Relaxed structures: SnSe2 on BiBrTe

In the stack, the two sheets are strained by up to about 3% to share a cell.

The stack (Bi3Br3Se8Sn4Te3), relaxed in r2SCAN+rVV10:
21
Lattice="7.527 0 0 3.7635 6.5186 0 0 0 24.3399" pbc="T T F"
Br 2.506 0.006 7.028
Br 6.27 2.167 7.029
Br 2.516 4.345 7.028
Bi 7.526 0.001 8.827
Bi 3.764 2.172 8.826
Bi 7.528 4.346 8.826
Te 5.031 4.345 10.548
Te 8.774 2.181 10.555
Te 8.777 6.512 10.559
Se 2.2 1.246 14.162
Se 5.962 1.266 14.158
Se 4.058 4.518 14.169
Se 7.835 4.513 14.153
Sn 0.31 0.171 15.766
Sn 4.074 0.169 15.76
Sn 2.191 3.43 15.763
Sn 5.957 3.429 15.761
Se 4.075 2.342 17.358
Se 7.841 2.343 17.359
Se 5.955 5.598 17.359
Se 9.713 5.606 17.359
